Relaxed structures: P63mc BeO(11-20) on P212121 As2O5(110)

4 cells of BeO(11-20) on 1 of As2O5(110), with [0001] along [001]; the film is strained by +3.7% and −0.9% in the plane and −0.6% along its normal. The learned potential PET-MAD placed the film on the substrate, for up to three pairs of terminations. DFT then relaxed up to 6 Å on each side of the interface, with the rest of the substrate held and the rest of the film rigid, and the same atoms of each slab alone.

The interface (40 As, 96 Be and 196 O atoms), relaxed in r2SCAN+rVV10:
332
Lattice="8.6553 0 0 0 9.6615 0 0 0 50.4" pbc="T T F"
As 5.027 3.077 6.88
O 1.196 4.072 7.036
O 4.504 1.377 7.089
O 7.207 9.406 7.179
O 2.134 1.734 8.021
O 6.436 3.095 8.03
O 3.886 3.859 7.995
As 2.171 3.48 8.157
O 4.54 8.834 8.238
As 3.484 0.615 8.321
O 8.64 6.269 8.301
As 6.296 8.984 8.429
O 2.105 9.096 8.439
O 1.417 6.356 8.458
O 6.478 7.388 9.049
As 1.75 7.778 9.455
O 6.401 0.535 9.694
As 6.751 3.48 9.652
O 8.39 3.088 9.818
O 2.134 3.974 9.81
O 3.821 1.266 9.861
O 6.548 5.15 9.908
As 7.805 6.527 9.934
O 0.22 8.078 10.075
O 2.932 7.307 10.548
O 5.683 2.778 10.751
O 0.345 5.558 10.887
As 5.22 0.954 10.979
As 0.849 3.838 11.095
O 4.782 8.909 11.242
O 1.446 2.078 11.296
O 7.186 7.247 11.465
O 2.224 9.386 11.949
O 6.615 0.807 12.136
As 3.501 8.086 12.185
O 4.162 1.667 12.309
O 2.156 4.392 12.285
O 4.537 6.582 12.279
As 2.481 1.356 12.402
O 8.301 3.447 12.395
As 6.199 6.658 12.665
O 2.111 7.181 13.05
O 6.438 5.05 13.097
As 1.872 5.573 13.482
O 3.959 8.81 13.739
As 6.784 1.234 13.75
O 6.478 7.888 13.817
O 8.449 0.879 13.897
O 0.206 5.641 13.859
O 2.217 1.84 13.984
As 7.803 4.154 13.97
O 6.505 2.867 14.165
O 2.88 5.011 14.714
O 5.776 0.5 14.889
O 0.368 3.299 14.982
As 5.18 8.419 15.005
As 0.852 1.588 15.209
O 4.696 6.708 15.232
O 1.448 9.507 15.325
O 7.207 4.996 15.5
O 2.177 7.14 16.049
As 3.476 5.853 16.243
O 6.545 8.167 16.23
O 4.122 9.128 16.317
O 2.151 2.118 16.397
O 4.534 4.366 16.354
O 8.287 1.197 16.474
As 2.456 8.773 16.463
As 6.199 4.434 16.732
O 2.111 4.957 17.117
O 6.438 2.826 17.164
As 1.872 3.349 17.549
O 3.959 6.586 17.806
As 6.784 8.671 17.817
O 0.206 3.418 17.926
O 6.478 5.665 17.884
As 7.803 1.93 18.037
O 8.449 8.316 17.964
O 2.217 9.277 18.05
O 6.505 0.643 18.232
O 2.88 2.787 18.781
O 0.368 1.075 19.049
O 5.776 7.938 18.956
As 5.18 6.195 19.072
O 4.696 4.484 19.298
As 0.852 9.026 19.276
O 1.448 7.283 19.392
O 7.207 2.773 19.567
O 2.177 4.916 20.116
As 3.476 3.629 20.31
O 6.545 5.943 20.297
O 4.534 2.142 20.421
O 4.122 6.904 20.384
As 2.456 6.55 20.53
O 8.287 8.635 20.541
O 2.151 9.556 20.464
As 6.199 2.21 20.799
O 6.438 0.602 21.231
O 2.111 2.734 21.183
As 1.84 1.128 21.6
O 3.942 4.456 21.803
As 6.857 6.399 21.876
O 0.182 1.184 22.003
O 6.428 3.42 21.972
O 8.532 6.054 22.031
As 7.781 9.352 22.117
O 2.3 6.946 22.182
O 6.545 8.019 22.304
O 2.837 0.533 22.829
O 5.838 5.674 23.012
As 5.055 4.006 23.095
O 0.419 8.517 23.078
O 4.492 2.339 23.25
As 0.933 6.814 23.373
O 7.118 0.479 23.665
O 1.901 2.779 23.81
O 1.369 5.147 23.919
As 3.212 1.554 24.297
O 3.971 4.873 24.336
O 6.26 3.619 24.431
O 8.088 6.527 24.418
O 4.376 0.276 24.798
As 2.497 4.09 24.771
O 1.992 7.45 24.771
As 6.101 0.413 25.028
O 1.772 0.656 25.136
O 3.413 2.71 25.641
O 6.087 8.363 25.57
As 7.431 7.311 25.741
As 1.617 8.78 25.795
O 8.201 3.945 25.915
As 6.487 4.323 25.91
O 6.236 6.043 25.99
O 8.522 8.643 26.074
O 6.568 1.445 26.172
O 2.032 4.569 26.548
As 0.457 4.65 27.169
O 2.347 8.768 27.242
O 5.771 3.962 27.309
O 8.535 6.234 27.322
O 0.054 3.692 28.542
Be 2.541 8.159 28.738
Be 5.93 3.406 28.76
O 1.93 1.936 28.896
O 6.128 1.875 28.916
O 1.885 6.704 28.903
O 6.219 6.769 28.914
Be 0.338 6.891 28.879
O 8.338 8.308 28.912
Be 0.44 2.033 28.977
O 4.13 3.349 29.028
O 4.087 8.227 28.962
Be 4.629 1.848 29.099
Be 2.618 3.287 29.128
Be 4.715 6.867 29.092
Be 6.846 8.163 29.119
Be 2.411 0.995 30.144
Be 6.747 1.087 30.114
O 8.404 1.152 30.081
O 6.21 4.303 30.121
Be 2.444 5.937 30.142
Be 6.762 5.879 30.115
Be 0.284 9.134 30.1
O 1.896 9.125 30.132
O 4.037 0.985 30.233
O 1.957 4.301 30.184
Be 0.338 4.416 30.206
O 4.081 5.871 30.193
O 8.408 5.899 30.15
Be 4.583 9.077 30.175
O 6.239 9.152 30.205
Be 4.571 4.323 30.265
O 8.411 3.498 31.434
Be 0.271 1.889 31.504
O 1.905 1.885 31.525
O 6.238 1.891 31.524
Be 6.751 3.479 31.461
Be 0.268 6.736 31.511
O 1.908 6.716 31.528
O 6.244 6.715 31.529
Be 2.422 8.314 31.485
Be 6.763 8.325 31.549
O 8.403 8.328 31.522
Be 4.597 1.855 31.563
Be 2.435 3.47 31.573
O 4.071 3.462 31.577
Be 4.599 6.711 31.556
O 4.071 8.285 31.558
Be 6.756 1.074 32.847
O 8.401 1.071 32.831
Be 0.255 4.303 32.848
O 6.252 4.299 32.834
Be 6.759 5.901 32.845
O 8.402 5.888 32.846
Be 0.27 9.124 32.844
O 1.908 9.137 32.849
O 4.069 1.049 32.871
Be 2.422 1.058 32.853
O 1.895 4.304 32.859
Be 4.607 4.29 32.876
Be 2.424 5.908 32.851
O 4.072 5.875 32.866
Be 4.588 9.114 32.861
O 6.236 9.142 32.867
Be 0.264 1.876 34.188
O 1.909 1.889 34.188
Be 4.591 1.876 34.188
O 6.236 1.889 34.188
Be 2.428 3.484 34.188
O 4.073 3.471 34.188
Be 6.755 3.484 34.188
O 8.401 3.471 34.188
Be 0.264 6.707 34.188
O 1.909 6.72 34.188
Be 4.591 6.707 34.188
O 6.236 6.72 34.188
Be 2.428 8.315 34.188
O 4.073 8.302 34.188
Be 6.755 8.315 34.188
O 8.401 8.302 34.188
Be 2.428 1.069 35.525
O 4.073 1.056 35.525
Be 6.755 1.069 35.525
O 8.401 1.056 35.525
Be 0.264 4.292 35.525
O 1.909 4.304 35.525
Be 4.591 4.292 35.525
O 6.236 4.304 35.525
Be 2.428 5.899 35.525
O 4.073 5.886 35.525
Be 6.755 5.899 35.525
O 8.401 5.886 35.525
Be 0.264 9.122 35.525
O 1.909 9.135 35.525
Be 4.591 9.122 35.525
O 6.236 9.135 35.525
Be 0.264 1.876 36.862
O 1.909 1.889 36.862
Be 4.591 1.876 36.862
O 6.236 1.889 36.862
Be 2.428 3.484 36.862
O 4.073 3.471 36.862
Be 6.755 3.484 36.862
O 8.401 3.471 36.862
Be 0.264 6.707 36.862
O 1.909 6.72 36.862
Be 4.591 6.707 36.862
O 6.236 6.72 36.862
Be 2.428 8.315 36.862
O 4.073 8.302 36.862
Be 6.755 8.315 36.862
O 8.401 8.302 36.862
Be 2.428 1.069 38.198
O 4.073 1.056 38.198
Be 6.755 1.069 38.198
O 8.401 1.056 38.198
Be 0.264 4.292 38.198
O 1.909 4.304 38.198
Be 4.591 4.292 38.198
O 6.236 4.304 38.198
Be 2.428 5.899 38.198
O 4.073 5.886 38.198
Be 6.755 5.899 38.198
O 8.401 5.886 38.198
Be 0.264 9.122 38.198
O 1.909 9.135 38.198
Be 4.591 9.122 38.198
O 6.236 9.135 38.198
Be 0.264 1.876 39.535
O 1.909 1.889 39.535
Be 4.591 1.876 39.535
O 6.236 1.889 39.535
Be 2.428 3.484 39.535
O 4.073 3.471 39.535
Be 6.755 3.484 39.535
O 8.401 3.471 39.535
Be 0.264 6.707 39.535
O 1.909 6.72 39.535
Be 4.591 6.707 39.535
O 6.236 6.72 39.535
Be 2.428 8.315 39.535
O 4.073 8.302 39.535
Be 6.755 8.315 39.535
O 8.401 8.302 39.535
Be 2.432 1.065 40.845
Be 6.76 1.065 40.845
Be 0.269 4.295 40.845
Be 4.596 4.295 40.845
Be 2.432 5.896 40.845
Be 6.76 5.896 40.845
Be 0.269 9.125 40.845
Be 4.596 9.125 40.845
O 4.073 1.058 40.86
O 8.401 1.058 40.86
O 1.909 4.3 40.861
O 6.237 4.3 40.861
O 4.073 5.889 40.86
O 8.401 5.889 40.86
O 1.909 9.131 40.861
O 6.237 9.131 40.861
Be 0.263 1.892 42.249
O 1.906 1.888 42.22
Be 4.591 1.892 42.249
O 6.233 1.888 42.22
O 4.07 3.471 42.22
O 8.398 3.471 42.22
Be 0.263 6.723 42.249
O 1.906 6.719 42.22
Be 4.591 6.723 42.249
O 6.233 6.719 42.22
O 4.07 8.302 42.22
O 8.398 8.302 42.22
Be 2.428 3.467 42.25
Be 6.755 3.467 42.25
Be 2.428 8.298 42.25
Be 6.755 8.298 42.25
Be 2.532 0.886 43.305
Be 6.86 0.886 43.305
Be 0.369 4.475 43.303
Be 4.697 4.475 43.303
Be 2.532 5.717 43.305
Be 6.86 5.717 43.305
Be 0.369 9.305 43.303
Be 4.697 9.305 43.303
O 4.035 1.022 43.482
O 8.362 1.022 43.482
O 1.871 4.338 43.484
O 6.199 4.338 43.484
O 4.035 5.853 43.482
O 8.362 5.853 43.482
O 1.871 9.168 43.484
O 6.199 9.168 43.484

The strained slab of P63mc BeO(11-20) alone (96 Be and 96 O atoms), relaxed in r2SCAN+rVV10:
192
Lattice="8.6553 0 0 0 9.6615 0 0 0 28" pbc="T T F"
O 1.589 1.777 6.704
O 5.917 1.777 6.704
O 3.753 3.286 6.704
O 8.081 3.286 6.704
O 1.589 6.608 6.704
O 5.917 6.608 6.704
O 3.753 8.117 6.704
O 8.081 8.117 6.704
Be 0.088 1.908 6.875
Be 4.415 1.908 6.875
Be 2.251 3.155 6.875
Be 6.579 3.155 6.875
Be 0.088 6.739 6.875
Be 4.415 6.739 6.875
Be 2.252 7.985 6.875
Be 6.579 7.985 6.875
Be 2.143 0.904 7.931
Be 6.471 0.904 7.93
Be 4.307 4.158 7.93
Be 8.634 4.158 7.93
Be 2.143 5.736 7.931
Be 6.471 5.735 7.931
Be 4.307 8.989 7.93
Be 8.634 8.989 7.93
O 3.788 0.908 7.964
O 8.116 0.908 7.964
O 1.624 4.155 7.964
O 5.952 4.155 7.964
O 3.788 5.739 7.964
O 8.116 5.739 7.964
O 1.624 8.985 7.964
O 5.952 8.985 7.964
O 1.627 1.737 9.33
Be 4.311 1.728 9.343
O 5.955 1.737 9.33
Be 8.638 1.728 9.343
Be 2.147 3.335 9.343
O 3.791 3.326 9.33
Be 6.474 3.335 9.343
O 8.118 3.326 9.33
O 1.627 6.568 9.33
Be 4.311 6.559 9.343
O 5.955 6.567 9.33
Be 8.638 6.559 9.343
Be 2.147 8.166 9.343
O 3.791 8.157 9.329
Be 6.475 8.166 9.343
O 8.119 8.157 9.329
Be 2.145 0.921 10.655
O 3.789 0.905 10.659
Be 6.473 0.921 10.655
O 8.117 0.905 10.659
Be 4.309 4.141 10.655
Be 8.636 4.141 10.655
O 1.625 4.158 10.659
O 5.953 4.158 10.659
O 3.789 5.736 10.659
O 8.117 5.736 10.659
Be 2.145 5.752 10.655
Be 6.473 5.752 10.655
O 1.625 8.988 10.659
Be 4.309 8.972 10.655
O 5.953 8.988 10.659
Be 8.636 8.972 10.655
O 1.627 1.74 11.992
Be 4.31 1.727 11.992
O 5.955 1.74 11.992
Be 8.638 1.727 11.992
Be 2.146 3.335 11.992
O 3.792 3.322 11.992
Be 6.474 3.335 11.992
O 8.119 3.322 11.992
O 1.627 6.571 11.992
Be 4.31 6.558 11.992
O 5.955 6.571 11.992
Be 8.638 6.558 11.992
Be 2.146 8.166 11.992
O 3.792 8.153 11.992
Be 6.474 8.166 11.992
O 8.119 8.153 11.992
Be 2.146 0.92 13.329
O 3.792 0.907 13.329
Be 6.474 0.92 13.329
O 8.119 0.907 13.329
Be 4.31 4.143 13.329
Be 8.638 4.143 13.329
O 1.627 4.156 13.329
O 5.955 4.156 13.329
O 3.792 5.738 13.329
O 8.119 5.738 13.329
Be 2.146 5.751 13.329
Be 6.474 5.751 13.329
O 1.627 8.986 13.329
Be 4.31 8.974 13.329
O 5.955 8.986 13.329
Be 8.638 8.974 13.329
O 1.627 1.74 14.665
Be 4.31 1.727 14.665
O 5.955 1.74 14.665
Be 8.638 1.727 14.665
Be 2.146 3.335 14.666
O 3.792 3.322 14.665
Be 6.474 3.335 14.666
O 8.119 3.322 14.665
O 1.627 6.571 14.665
Be 4.31 6.558 14.665
O 5.955 6.571 14.665
Be 8.638 6.558 14.665
Be 2.146 8.166 14.666
O 3.792 8.153 14.665
Be 6.474 8.166 14.666
O 8.119 8.153 14.665
Be 2.146 0.92 16.002
O 3.792 0.907 16.002
Be 6.474 0.92 16.002
O 8.119 0.907 16.002
Be 4.31 4.143 16.002
Be 8.638 4.143 16.002
O 1.627 4.156 16.002
O 5.955 4.156 16.002
O 3.792 5.738 16.002
O 8.119 5.738 16.002
Be 2.146 5.751 16.002
Be 6.474 5.751 16.002
O 1.627 8.986 16.002
Be 4.31 8.974 16.002
O 5.955 8.986 16.002
Be 8.638 8.974 16.002
O 1.627 1.74 17.339
Be 4.31 1.727 17.339
O 5.955 1.74 17.339
Be 8.638 1.727 17.339
Be 2.146 3.335 17.339
O 3.792 3.322 17.339
Be 6.474 3.335 17.339
O 8.119 3.322 17.339
O 1.627 6.571 17.339
Be 4.31 6.558 17.339
O 5.955 6.571 17.339
Be 8.638 6.558 17.339
Be 2.146 8.166 17.339
O 3.792 8.153 17.339
Be 6.474 8.166 17.339
O 8.119 8.153 17.339
Be 2.151 0.917 18.649
Be 6.478 0.917 18.649
Be 4.315 4.146 18.649
Be 8.643 4.146 18.649
Be 2.151 5.747 18.649
Be 6.478 5.747 18.649
Be 4.315 8.977 18.649
Be 8.643 8.977 18.649
O 3.792 0.91 18.664
O 8.119 0.91 18.664
O 1.628 4.151 18.665
O 5.956 4.151 18.665
O 3.792 5.74 18.664
O 8.119 5.74 18.664
O 1.628 8.982 18.665
O 5.956 8.982 18.665
O 1.624 1.739 20.024
O 5.952 1.739 20.024
O 3.789 3.323 20.024
O 8.116 3.323 20.024
O 1.624 6.57 20.024
O 5.952 6.57 20.024
O 3.789 8.153 20.024
O 8.116 8.153 20.024
Be 4.31 1.744 20.052
Be 8.637 1.744 20.052
Be 2.146 3.318 20.054
Be 6.474 3.318 20.054
Be 4.31 6.574 20.052
Be 8.637 6.574 20.052
Be 2.146 8.149 20.054
Be 6.474 8.149 20.054
Be 2.251 0.738 21.108
Be 6.579 0.738 21.108
Be 0.088 4.326 21.107
Be 4.416 4.326 21.107
Be 2.251 5.568 21.108
Be 6.579 5.568 21.108
Be 0.088 9.157 21.107
Be 4.416 9.157 21.107
O 3.753 0.873 21.286
O 8.081 0.873 21.286
O 1.59 4.189 21.287
O 5.917 4.189 21.287
O 3.753 5.704 21.286
O 8.081 5.704 21.286
O 1.59 9.02 21.287
O 5.917 9.02 21.287
